Relaxed structures: Zr2GaSb3

In Zr2GaSb3, every Zr atom was replaced by Ti, Nb or Hf. Each began in the structure of Zr2GaSb3, and the atoms and the lattice relaxed within its symmetry.

Zr2GaSb3 (P-4m2), relaxed in OFR2 (VASP):
{"group": "P-4m2", "cell": {"a": 3.907, "c": 8.693}, "sites": [["Ga", "1a", 0, 0, 0], ["Sb", "1b", 0.5, 0.5, 0], ["Sb", "2g", 0, 0.5, 0.616], ["Zr", "2g", 0, 0.5, 0.2608]]}

Nb2GaSb3 (P-4m2), relaxed in PBEsol (our DFT code):
{"group": "P-4m2", "cell": {"a": 3.796, "c": 8.299}, "sites": [["Ga", "1a", 0, 0, 0], ["Nb", "2g", 0, 0.5, 0.2546], ["Sb", "1b", 0.5, 0.5, 0], ["Sb", "2g", 0, 0.5, 0.6118]]}

Nb2GaSb3 (P-4m2), relaxed in OFR2 (VASP):
{"group": "P-4m2", "cell": {"a": 3.808, "c": 8.305}, "sites": [["Ga", "1a", 0, 0, 0], ["Nb", "2g", 0, 0.5, 0.2548], ["Sb", "1b", 0.5, 0.5, 0], ["Sb", "2g", 0, 0.5, 0.6118]]}

Nb2GaSb3 (P-4m2), relaxed in HSE06 (our DFT code):
{"group": "P-4m2", "cell": {"a": 3.812, "c": 8.294}, "sites": [["Ga", "1a", 0, 0, 0], ["Nb", "2g", 0, 0.5, 0.2551], ["Sb", "1b", 0.5, 0.5, 0], ["Sb", "2g", 0, 0.5, 0.6111]]}

Nb2GaSb3 (P-4m2), relaxed in HISS (our DFT code):
{"group": "P-4m2", "cell": {"a": 3.8, "c": 8.265}, "sites": [["Ga", "1a", 0, 0, 0], ["Nb", "2g", 0, 0.5, 0.2554], ["Sb", "1b", 0.5, 0.5, 0], ["Sb", "2g", 0, 0.5, 0.6112]]}

Hf2GaSb3 (P-4m2), relaxed in OFR2 (VASP):
{"group": "P-4m2", "cell": {"a": 3.886, "c": 8.597}, "sites": [["Ga", "1a", 0, 0, 0], ["Hf", "2g", 0, 0.5, 0.2605], ["Sb", "1b", 0.5, 0.5, 0], ["Sb", "2g", 0, 0.5, 0.6165]]}

Ti2GaSb3 (P-4m2), held on the lattice of Zr2GaSb3, relaxed in r2SCAN (our DFT code):
{"group": "P-4m2", "cell": {"a": 3.933, "c": 8.769}, "sites": [["Ga", "1a", 0, 0, 0], ["Sb", "1b", 0.5, 0.5, 0], ["Sb", "2g", 0, 0.5, 0.6193], ["Ti", "2g", 0, 0.5, 0.2587]]}

Ti2GaSb3 (P-4m2), held on the lattice of Zr2GaSb3, relaxed in PBEsol (our DFT code):
{"group": "P-4m2", "cell": {"a": 3.893, "c": 8.662}, "sites": [["Ga", "1a", 0, 0, 0], ["Sb", "1b", 0.5, 0.5, 0], ["Sb", "2g", 0, 0.5, 0.6178], ["Ti", "2g", 0, 0.5, 0.2579]]}

Ti2GaSb3 (P-4m2), held on the lattice of Zr2GaSb3, relaxed in OFR2 (VASP):
{"group": "P-4m2", "cell": {"a": 3.907, "c": 8.693}, "sites": [["Ga", "1a", 0, 0, 0], ["Sb", "1b", 0.5, 0.5, 0], ["Sb", "2g", 0, 0.5, 0.619], ["Ti", "2g", 0, 0.5, 0.2589]]}
